Relaxed structures from a DFT study of N on Si's site in free-standing monolayer MoSi2N4

They can include metastable forms and reference structures, such as a clean host or a free molecule. Learned potentials proposed many of the starting structures, and made any amorphous part.

A slab (Mo36N145Si71, charge -1), relaxed in r2SCAN+rVV10:
252
Lattice="17.3378 0 0 -8.6689 15.015 0 0 0 23" pbc="T T F"
N 1.438 0.838 7.923
N 4.321 0.837 7.917
N 7.21 0.835 7.893
N 10.099 0.833 7.873
N 12.992 0.834 7.862
N 15.892 0.839 7.892
N -0.005 3.335 7.892
N 2.882 3.332 7.911
N 5.768 3.336 7.898
N 8.655 3.338 7.879
N 11.544 3.34 7.861
N 14.438 3.343 7.856
N -1.45 5.85 7.862
N 1.441 5.836 7.896
N 4.328 5.836 7.901
N 7.213 5.842 7.889
N 10.102 5.846 7.875
N 12.993 5.85 7.861
N -0.003 8.347 7.885
N 2.887 8.341 7.898
N 5.775 8.344 7.898
N 8.661 8.349 7.889
N -2.896 8.354 7.873
N 11.55 8.353 7.879
N 1.442 10.846 7.892
N 4.334 10.846 7.898
N -4.343 10.856 7.893
N -1.451 10.851 7.889
N 7.223 10.851 7.901
N 10.108 10.854 7.898
N -0.009 13.348 7.889
N 2.884 13.346 7.885
N -5.789 13.357 7.917
N -2.901 13.353 7.902
N 5.78 13.351 7.896
N 8.669 13.355 7.911
Si -0.007 1.672 8.418
Si 2.88 1.669 8.433
Si 5.768 1.669 8.409
Si 8.657 1.669 8.384
Si 11.546 1.67 8.366
Si 14.437 1.673 8.364
Si -1.454 4.178 8.364
Si 1.438 4.168 8.406
Si 4.325 4.168 8.41
Si 7.212 4.172 8.391
Si 10.101 4.175 8.373
Si 12.991 4.178 8.356
Si -2.897 6.683 8.366
Si -0.006 6.676 8.383
Si 2.884 6.671 8.402
Si 5.771 6.675 8.4
Si 8.659 6.679 8.387
Si 11.549 6.682 8.373
Si -4.341 9.186 8.384
Si -1.45 9.182 8.385
Si 1.442 9.177 8.395
Si 4.331 9.178 8.402
Si 7.219 9.182 8.4
Si 10.106 9.185 8.391
Si -5.786 11.688 8.409
Si -2.896 11.685 8.399
Si -0.005 11.681 8.393
Si 2.887 11.68 8.395
Si 5.778 11.684 8.402
Si 8.667 11.687 8.41
Si -7.23 14.189 8.433
Si -4.343 14.186 8.421
Si -1.454 14.183 8.399
Si 1.437 14.182 8.385
Si 4.329 14.184 8.383
Si 7.223 14.188 8.406
N 5.769 1.667 10.138
N 8.66 1.668 10.114
N 11.541 1.668 10.096
N 14.422 1.668 10.088
N -1.458 4.194 10.088
N 1.437 4.158 10.137
N 4.323 4.162 10.14
N 7.211 4.174 10.121
N 10.096 4.177 10.103
N 12.98 4.184 10.084
N -2.898 6.689 10.096
N -0.003 6.676 10.114
N 2.884 6.668 10.133
N 5.768 6.675 10.132
N 8.654 6.682 10.118
N 11.545 6.685 10.103
N -4.338 9.184 10.114
N -1.445 9.179 10.117
N 1.445 9.175 10.126
N 4.332 9.177 10.134
N 7.217 9.185 10.132
N 10.104 9.185 10.122
N -5.784 11.688 10.138
N -2.891 11.681 10.129
N 0 11.678 10.124
N 2.891 11.679 10.126
N 5.781 11.686 10.133
N 8.671 11.692 10.14
N -1.448 14.18 10.129
N 1.441 14.179 10.117
N 4.331 14.182 10.114
N 7.232 14.194 10.137
N -0.007 1.672 10.152
N 2.874 1.666 10.166
N -7.229 14.195 10.166
N -4.34 14.184 10.151
Mo 10.105 2.507 11.349
Mo 12.98 2.514 11.326
Mo 15.854 2.525 11.323
Mo 11.542 5.015 11.34
Mo 14.426 5.019 11.326
Mo 12.995 7.513 11.349
Mo -0.004 0.018 11.419
Mo 2.885 0.002 11.415
Mo 5.78 -0.001 11.384
Mo 8.669 0 11.365
Mo 11.555 0.004 11.355
Mo 14.441 0.01 11.354
Mo 1.427 2.497 11.419
Mo 4.323 2.495 11.398
Mo 7.221 2.505 11.366
Mo -0.012 5.006 11.354
Mo 2.88 4.996 11.38
Mo 5.769 5.004 11.376
Mo 8.658 5.011 11.358
Mo -1.45 7.508 11.355
Mo 1.439 7.503 11.37
Mo 4.325 7.507 11.381
Mo 7.214 7.513 11.372
Mo 10.103 7.514 11.358
Mo -2.89 10.009 11.365
Mo 0 10.008 11.367
Mo 2.888 10.011 11.373
Mo 5.776 10.018 11.381
Mo 8.665 10.019 11.376
Mo 11.555 10.011 11.366
Mo -7.223 12.526 11.398
Mo -4.333 12.512 11.384
Mo -1.443 12.511 11.373
Mo 1.446 12.513 11.367
Mo 4.335 12.519 11.37
Mo 7.226 12.525 11.38
N 5.798 1.672 12.617
N 8.677 1.673 12.603
N 11.555 1.678 12.59
N 14.408 1.7 12.559
N -1.493 4.19 12.559
N 1.432 4.165 12.612
N 4.329 4.168 12.627
N 7.224 4.174 12.61
N 10.107 4.177 12.592
N 12.982 4.183 12.573
N -2.9 6.672 12.59
N -0.01 6.665 12.603
N 2.875 6.663 12.624
N 5.772 6.674 12.621
N 8.662 6.677 12.606
N 11.549 6.676 12.592
N -4.335 9.167 12.603
N -1.444 9.168 12.607
N 1.442 9.172 12.614
N 4.329 9.179 12.624
N 7.22 9.182 12.621
N 10.11 9.174 12.61
N -5.773 11.66 12.617
N -2.882 11.669 12.618
N 0.006 11.675 12.613
N 2.892 11.682 12.614
N 5.78 11.696 12.624
N 8.668 11.684 12.627
N -4.322 14.173 12.639
N -1.433 14.178 12.618
N 1.452 14.184 12.607
N 4.336 14.194 12.603
N 7.222 14.195 12.612
N -0.137 1.747 12.682
N 2.884 1.656 12.671
N -7.216 14.192 12.671
N -0.252 1.814 14.086
Si 8.694 1.667 14.337
Si 11.572 1.676 14.324
Si 14.445 1.715 14.28
Si 1.424 4.038 14.34
Si -1.487 4.15 14.28
Si 7.223 4.17 14.344
Si 10.106 4.176 14.325
Si 12.977 4.186 14.306
Si 0.003 6.629 14.336
Si -2.889 6.657 14.324
Si 8.661 6.678 14.34
Si 11.55 6.677 14.325
Si -4.32 9.155 14.337
Si -1.43 9.154 14.341
Si 1.453 9.157 14.348
Si 10.114 9.177 14.344
Si 0.02 11.667 14.348
Si 2.91 11.681 14.348
Si 1.471 14.179 14.341
Si 4.374 14.2 14.336
Si 7.329 14.265 14.34
Si 5.822 1.658 14.353
Si 4.325 4.14 14.365
Si 2.869 6.625 14.362
Si 5.769 6.668 14.356
Si 4.337 9.175 14.359
Si 7.224 9.187 14.356
Si -5.749 11.647 14.353
Si -2.868 11.661 14.355
Si 5.811 11.72 14.362
Si 8.69 11.702 14.365
Si -4.311 14.167 14.39
Si -1.42 14.171 14.355
Si 2.896 1.576 14.465
Si -7.14 14.222 14.465
N 15.979 1.003 14.678
N -0.103 3.178 14.678
N 7.275 0.826 14.844
N 10.141 0.835 14.835
N 13.029 0.856 14.823
N 5.795 3.332 14.847
N 8.675 3.338 14.834
N 11.549 3.344 14.82
N 14.406 3.361 14.803
N 1.416 5.75 14.841
N -1.451 5.806 14.823
N 7.223 5.84 14.845
N 10.109 5.842 14.829
N 12.992 5.844 14.82
N -2.876 8.317 14.835
N 0.011 8.307 14.839
N 8.668 8.342 14.845
N 11.561 8.336 14.834
N -4.302 10.804 14.844
N -1.419 10.821 14.845
N 1.466 10.832 14.845
N 10.125 10.833 14.847
N 0.033 13.336 14.845
N 2.925 13.354 14.839
N 5.842 13.416 14.841
N 4.444 0.815 14.863
N 2.899 3.302 14.864
N 4.331 5.821 14.856
N 2.89 8.314 14.85
N 5.781 8.341 14.854
N 4.358 10.858 14.85
N 7.238 10.856 14.856
N -5.708 13.261 14.863
N -2.846 13.322 14.856
N 8.703 13.356 14.864
N 1.734 0.667 15.144

A slab (Mo36N145Si71, charge -1), relaxed in r2SCAN+rVV10:
252
Lattice="17.3378 0 0 -8.6689 15.015 0 0 0 23" pbc="T T F"
N 10.102 0.833 7.944
N 12.992 0.833 7.93
N 8.657 3.338 7.948
N 11.547 3.339 7.935
N 14.439 3.342 7.926
N -1.449 5.849 7.93
N 10.104 5.845 7.945
N 12.995 5.848 7.935
N -2.895 8.352 7.943
N 11.552 8.351 7.948
N 1.44 0.837 7.981
N 4.323 0.837 7.978
N 7.212 0.835 7.958
N 15.893 0.838 7.958
N -0.004 3.335 7.959
N 2.883 3.333 7.973
N 5.77 3.336 7.962
N 1.442 5.836 7.963
N 4.329 5.837 7.965
N 7.215 5.842 7.956
N -0.002 8.346 7.952
N 2.888 8.341 7.965
N 5.775 8.344 7.963
N 8.662 8.348 7.956
N -1.45 10.85 7.955
N 1.443 10.845 7.959
N 4.334 10.846 7.964
N 7.223 10.85 7.965
N -4.341 10.854 7.958
N 10.109 10.852 7.962
N -0.008 13.348 7.955
N 2.885 13.346 7.952
N -5.788 13.355 7.978
N -2.899 13.352 7.965
N 5.781 13.351 7.963
N 8.669 13.354 7.973
Si 11.549 1.669 8.438
Si 14.438 1.672 8.43
Si -1.453 4.178 8.43
Si 10.103 4.174 8.444
Si 12.993 4.177 8.432
Si -2.895 6.681 8.438
Si 11.55 6.68 8.444
Si -0.005 1.671 8.48
Si 2.881 1.669 8.492
Si 5.77 1.669 8.471
Si 8.659 1.669 8.453
Si 1.439 4.167 8.472
Si 4.327 4.169 8.472
Si 7.215 4.172 8.458
Si -0.005 6.676 8.451
Si 2.885 6.671 8.468
Si 5.772 6.675 8.465
Si 8.66 6.678 8.454
Si -4.34 9.184 8.452
Si -1.449 9.181 8.454
Si 1.442 9.177 8.462
Si 4.332 9.177 8.468
Si 7.219 9.181 8.465
Si 10.108 9.183 8.458
Si -5.785 11.686 8.471
Si -2.895 11.684 8.464
Si -0.004 11.68 8.46
Si 2.887 11.68 8.462
Si 5.779 11.683 8.468
Si 8.667 11.686 8.472
Si -7.229 14.188 8.492
Si -4.342 14.185 8.481
Si -1.452 14.183 8.464
Si 1.439 14.181 8.454
Si 4.33 14.184 8.451
Si 7.224 14.188 8.472
N -0.001 1.669 10.214
N 2.874 1.668 10.225
N 5.771 1.667 10.201
N 8.662 1.668 10.183
N 11.544 1.668 10.169
N 14.421 1.666 10.154
N -1.457 4.196 10.154
N 1.439 4.156 10.203
N 4.324 4.165 10.203
N 7.213 4.173 10.188
N 10.1 4.176 10.175
N 12.986 4.181 10.162
N -2.896 6.685 10.169
N -0.002 6.675 10.182
N 2.885 6.667 10.2
N 5.769 6.675 10.197
N 8.657 6.68 10.185
N 11.548 6.682 10.175
N -4.338 9.182 10.183
N -1.445 9.178 10.185
N 1.445 9.175 10.193
N 4.332 9.177 10.2
N 7.217 9.183 10.197
N 10.106 9.184 10.188
N -5.782 11.686 10.201
N -2.89 11.681 10.194
N 0 11.678 10.191
N 2.891 11.679 10.193
N 5.782 11.685 10.2
N 8.669 11.69 10.203
N -7.232 14.194 10.225
N -4.339 14.183 10.21
N -1.447 14.18 10.194
N 1.442 14.18 10.185
N 4.331 14.182 10.182
N 7.234 14.194 10.203
Mo 5.78 -0.001 11.446
Mo 8.669 0 11.433
Mo 11.556 0.004 11.425
Mo 14.443 0.01 11.421
Mo 7.221 2.504 11.433
Mo 10.107 2.506 11.42
Mo 12.986 2.51 11.405
Mo 15.859 2.522 11.372
Mo -0.011 5.005 11.422
Mo 2.88 4.997 11.447
Mo 5.771 5.004 11.44
Mo 8.66 5.01 11.426
Mo 11.546 5.012 11.414
Mo 14.432 5.016 11.405
Mo -1.449 7.507 11.425
Mo 1.439 7.503 11.437
Mo 4.326 7.506 11.446
Mo 7.216 7.512 11.438
Mo 10.105 7.513 11.426
Mo 12.997 7.512 11.42
Mo -2.89 10.009 11.433
Mo 0 10.008 11.435
Mo 2.888 10.011 11.44
Mo 5.776 10.017 11.446
Mo 8.665 10.017 11.44
Mo 11.556 10.011 11.433
Mo -4.334 12.513 11.446
Mo -1.443 12.511 11.438
Mo 1.446 12.513 11.435
Mo 4.335 12.519 11.437
Mo 7.227 12.525 11.447
Mo -0.006 0.017 11.486
Mo 2.885 0.002 11.469
Mo 1.427 2.499 11.486
Mo 4.326 2.497 11.456
Mo -7.224 12.522 11.455
N 14.427 1.694 12.629
N -1.477 4.176 12.629
N 2.893 1.663 12.715
N 5.792 1.671 12.682
N 8.674 1.672 12.672
N 11.555 1.677 12.661
N 1.43 4.164 12.684
N 4.332 4.169 12.69
N 7.223 4.174 12.676
N 10.107 4.176 12.663
N 12.988 4.18 12.653
N -2.899 6.672 12.661
N -0.008 6.664 12.671
N 2.876 6.664 12.69
N 5.773 6.674 12.686
N 8.663 6.677 12.674
N 11.55 6.676 12.663
N -4.335 9.169 12.672
N -1.444 9.169 12.675
N 1.442 9.172 12.681
N 4.329 9.179 12.689
N 7.22 9.181 12.686
N 10.111 9.175 12.676
N -5.775 11.666 12.682
N -2.883 11.671 12.683
N 0.005 11.675 12.68
N 2.892 11.682 12.681
N 5.781 11.694 12.69
N 8.669 11.681 12.689
N -7.218 14.18 12.715
N -4.325 14.175 12.698
N -1.436 14.178 12.683
N 1.451 14.183 12.675
N 4.338 14.192 12.67
N 7.223 14.197 12.684
N -0.132 1.745 12.758
N -0.649 2.043 14.066
Si 5.803 1.657 14.42
Si 8.687 1.666 14.406
Si 11.575 1.676 14.397
Si 14.477 1.721 14.364
Si 1.437 4.042 14.411
Si -1.476 4.119 14.364
Si 4.33 4.144 14.427
Si 7.223 4.169 14.411
Si 10.106 4.175 14.396
Si 12.979 4.185 14.391
Si -0.003 6.625 14.406
Si 2.869 6.628 14.428
Si -2.888 6.655 14.397
Si 5.77 6.669 14.421
Si 8.662 6.677 14.407
Si 11.551 6.678 14.396
Si -4.324 9.161 14.406
Si -1.433 9.155 14.41
Si 1.45 9.157 14.416
Si 4.335 9.175 14.425
Si 7.223 9.186 14.421
Si 10.114 9.177 14.411
Si -5.758 11.664 14.42
Si -2.873 11.665 14.419
Si 0.017 11.668 14.414
Si 2.908 11.683 14.416
Si 5.809 11.719 14.428
Si 8.69 11.695 14.427
Si -4.32 14.172 14.446
Si -1.425 14.173 14.419
Si 1.469 14.181 14.41
Si 4.375 14.207 14.405
Si 7.332 14.251 14.411
Si 2.868 1.591 14.499
Si -7.168 14.238 14.499
N 15.98 0.96 14.833
N -0.066 3.199 14.833
N 4.406 0.82 14.924
N 7.259 0.828 14.91
N 10.136 0.836 14.902
N 13.033 0.862 14.883
N 2.91 3.305 14.924
N 5.793 3.332 14.913
N 8.672 3.337 14.903
N 11.545 3.344 14.893
N 14.398 3.366 14.9
N -1.454 5.799 14.883
N 1.42 5.754 14.909
N 4.332 5.823 14.92
N 7.222 5.839 14.911
N 10.108 5.842 14.898
N 12.99 5.847 14.893
N -2.88 8.321 14.902
N 0.008 8.307 14.905
N 2.889 8.316 14.916
N 5.78 8.341 14.919
N 8.668 8.343 14.911
N 11.559 8.339 14.903
N -4.311 10.817 14.91
N -1.424 10.824 14.911
N 1.463 10.833 14.911
N 10.125 10.834 14.913
N 4.356 10.857 14.916
N 7.236 10.854 14.92
N -5.731 13.291 14.924
N -2.857 13.328 14.919
N 0.028 13.338 14.911
N 8.706 13.345 14.924
N 2.924 13.357 14.905
N 5.841 13.411 14.909
N 1.6 0.745 15.074

A slab (Mo36N145Si71, charge -1), relaxed in r2SCAN+rVV10:
252
Lattice="17.3378 0 0 -8.6689 15.015 0 0 0 23" pbc="T T F"
N 1.436 0.835 7.938
N 4.318 0.837 7.933
N 7.209 0.834 7.908
N 10.102 0.832 7.891
N 12.996 0.833 7.886
N 15.893 0.836 7.912
N -0.003 3.329 7.936
N 2.879 3.332 7.936
N 5.767 3.335 7.915
N 8.659 3.336 7.897
N 11.553 3.337 7.891
N 14.445 3.339 7.896
N -1.446 5.835 7.91
N 1.439 5.826 7.932
N 4.326 5.832 7.915
N 7.217 5.837 7.898
N 10.109 5.839 7.89
N 13.001 5.84 7.893
N -2.89 8.339 7.9
N -0.003 8.333 7.911
N 2.884 8.332 7.91
N 5.774 8.337 7.898
N 8.665 8.34 7.891
N 11.557 8.342 7.891
N -4.337 10.845 7.9
N -1.45 10.841 7.905
N 1.438 10.838 7.903
N 4.328 10.839 7.895
N 7.222 10.843 7.892
N 10.113 10.844 7.894
N -5.784 13.349 7.913
N -2.9 13.348 7.912
N -0.011 13.344 7.902
N 2.881 13.343 7.893
N 5.776 13.345 7.892
N 8.669 13.347 7.902
Si -0.006 1.665 8.45
Si 5.767 1.669 8.424
Si 8.657 1.667 8.401
Si 11.548 1.667 8.389
Si 14.441 1.669 8.39
Si -1.449 4.169 8.413
Si 1.438 4.162 8.447
Si 4.325 4.167 8.431
Si 7.215 4.169 8.406
Si 10.106 4.171 8.395
Si 12.998 4.173 8.396
Si -2.892 6.672 8.405
Si -0.003 6.667 8.425
Si 2.884 6.665 8.425
Si 5.773 6.669 8.407
Si 8.663 6.672 8.395
Si 11.555 6.674 8.394
Si -4.336 9.175 8.399
Si -1.447 9.172 8.409
Si 1.44 9.17 8.412
Si 4.329 9.17 8.404
Si 7.22 9.173 8.396
Si 10.112 9.175 8.394
Si -5.781 11.678 8.407
Si -2.894 11.678 8.41
Si -0.006 11.675 8.407
Si 2.884 11.674 8.4
Si 5.775 11.675 8.393
Si 8.668 11.676 8.398
Si -7.227 14.18 8.423
Si -4.343 14.182 8.427
Si -1.455 14.181 8.412
Si 1.436 14.179 8.398
Si 4.328 14.178 8.389
Si 7.222 14.179 8.399
Si 2.877 1.668 8.45
N 8.658 1.667 10.132
N 11.54 1.667 10.119
N 14.428 1.673 10.119
N -1.45 4.167 10.145
N 7.213 4.17 10.136
N 10.105 4.172 10.125
N 12.998 4.178 10.126
N -2.888 6.672 10.135
N 5.773 6.669 10.137
N 8.663 6.672 10.126
N 11.555 6.674 10.123
N -4.332 9.176 10.129
N -1.443 9.173 10.139
N 1.443 9.171 10.142
N 4.33 9.173 10.134
N 7.221 9.173 10.127
N 10.113 9.174 10.124
N -5.776 11.679 10.136
N -2.89 11.68 10.14
N -0.002 11.677 10.138
N 2.886 11.676 10.131
N 5.774 11.673 10.124
N 8.673 11.674 10.128
N -1.452 14.181 10.142
N 1.438 14.179 10.13
N 4.327 14.178 10.12
N 7.227 14.176 10.128
N -0.009 1.661 10.186
N 2.862 1.677 10.184
N 5.764 1.669 10.153
N 1.436 4.149 10.182
N 4.318 4.165 10.161
N 0 6.664 10.154
N 2.884 6.662 10.154
N -7.221 14.18 10.154
N -4.343 14.186 10.156
Mo 2.88 0.002 11.415
Mo 5.774 0.001 11.395
Mo 8.664 0 11.38
Mo 11.551 -0.001 11.369
Mo 4.32 2.5 11.414
Mo 7.217 2.504 11.383
Mo 10.102 2.504 11.37
Mo 12.976 2.507 11.359
Mo 15.856 2.513 11.379
Mo -0.005 4.996 11.412
Mo 2.879 4.997 11.417
Mo 5.772 5.004 11.389
Mo 8.662 5.006 11.373
Mo 11.552 5.008 11.369
Mo 14.444 5.008 11.387
Mo -1.446 7.505 11.388
Mo 1.443 7.504 11.394
Mo 4.333 7.506 11.384
Mo 7.221 7.506 11.374
Mo 10.11 7.506 11.368
Mo 13 7.507 11.371
Mo -2.889 10.009 11.381
Mo 0 10.009 11.385
Mo 2.889 10.009 11.381
Mo 5.778 10.008 11.373
Mo 8.669 10.006 11.37
Mo 11.559 10.006 11.371
Mo -7.22 12.507 11.387
Mo -4.335 12.512 11.389
Mo -1.446 12.513 11.385
Mo 1.443 12.512 11.378
Mo 4.332 12.511 11.371
Mo 7.222 12.499 11.363
Mo 5.766 15.013 11.357
Mo 8.668 14.985 11.408
Mo 1.422 2.5 11.458
N 5.786 1.672 12.634
N 8.668 1.671 12.621
N 11.546 1.67 12.612
N 14.377 1.67 12.581
N -1.456 4.174 12.641
N 4.337 4.173 12.647
N 7.225 4.174 12.624
N 10.108 4.174 12.613
N 12.99 4.174 12.617
N -2.901 6.678 12.618
N -0.001 6.675 12.641
N 2.897 6.683 12.634
N 5.782 6.677 12.625
N 8.667 6.674 12.615
N 11.552 6.674 12.612
N -4.337 9.171 12.616
N -1.445 9.176 12.628
N 1.447 9.179 12.63
N 4.339 9.181 12.623
N 7.225 9.176 12.616
N 10.113 9.17 12.613
N -5.777 11.662 12.62
N -2.888 11.676 12.628
N 0.003 11.679 12.626
N 2.893 11.682 12.621
N 5.781 11.679 12.616
N 8.668 11.666 12.616
N 7.214 14.148 12.588
N -7.22 14.157 12.649
N -4.333 14.178 12.644
N -1.441 14.181 12.63
N 1.447 14.182 12.62
N 4.335 14.185 12.61
N -0.1 1.583 12.75
N 2.883 1.668 12.672
N 1.429 4.167 12.686
N -0.815 1.839 13.836
Si 11.556 1.679 14.35
Si 14.412 1.736 14.321
Si 10.113 4.176 14.348
Si 8.669 6.676 14.349
Si 11.558 6.677 14.347
Si 10.119 9.172 14.347
Si 7.3 14.149 14.301
Si 4.358 14.198 14.343
Si 5.785 1.669 14.375
Si 8.673 1.671 14.356
Si -1.372 4.134 14.426
Si 4.326 4.163 14.389
Si 7.224 4.173 14.36
Si 13.006 4.189 14.358
Si -2.883 6.676 14.358
Si 0.007 6.659 14.389
Si 2.903 6.688 14.374
Si 5.782 6.676 14.361
Si -4.327 9.173 14.352
Si -1.437 9.175 14.365
Si 1.452 9.179 14.367
Si 4.347 9.191 14.358
Si 7.23 9.18 14.35
Si -5.763 11.669 14.358
Si -2.883 11.68 14.365
Si 0.008 11.681 14.362
Si 2.902 11.689 14.355
Si 5.8 11.696 14.353
Si 8.692 11.675 14.354
Si -7.179 14.239 14.437
Si -4.337 14.191 14.394
Si -1.439 14.183 14.367
Si 1.456 14.186 14.355
Si 2.834 1.631 14.466
Si 1.424 4.158 14.477
N 15.931 0.872 14.609
N 13.007 0.851 14.844
N 11.555 3.345 14.846
N 10.113 5.843 14.846
N -1.465 5.863 14.849
N 12.996 5.853 14.848
N 8.672 8.342 14.847
N 11.561 8.341 14.846
N 7.235 10.847 14.848
N 10.125 10.829 14.848
N 2.912 13.36 14.848
N 5.818 13.38 14.838
N 4.382 0.838 14.873
N 7.244 0.837 14.86
N 10.121 0.839 14.852
N 2.912 3.341 14.894
N 5.794 3.343 14.864
N 8.674 3.341 14.851
N 14.429 3.362 14.865
N 4.349 5.849 14.864
N 7.231 5.844 14.854
N 1.48 5.889 14.873
N -2.888 8.347 14.852
N 5.788 8.35 14.853
N 0.007 8.35 14.862
N 2.909 8.367 14.86
N -4.32 10.829 14.853
N -1.434 10.846 14.859
N 1.458 10.854 14.857
N 4.353 10.865 14.852
N -5.745 13.296 14.863
N -2.873 13.343 14.864
N 8.695 13.324 14.852
N 0.015 13.35 14.857
N 1.574 0.744 15.008
N 0.025 3.562 15.114
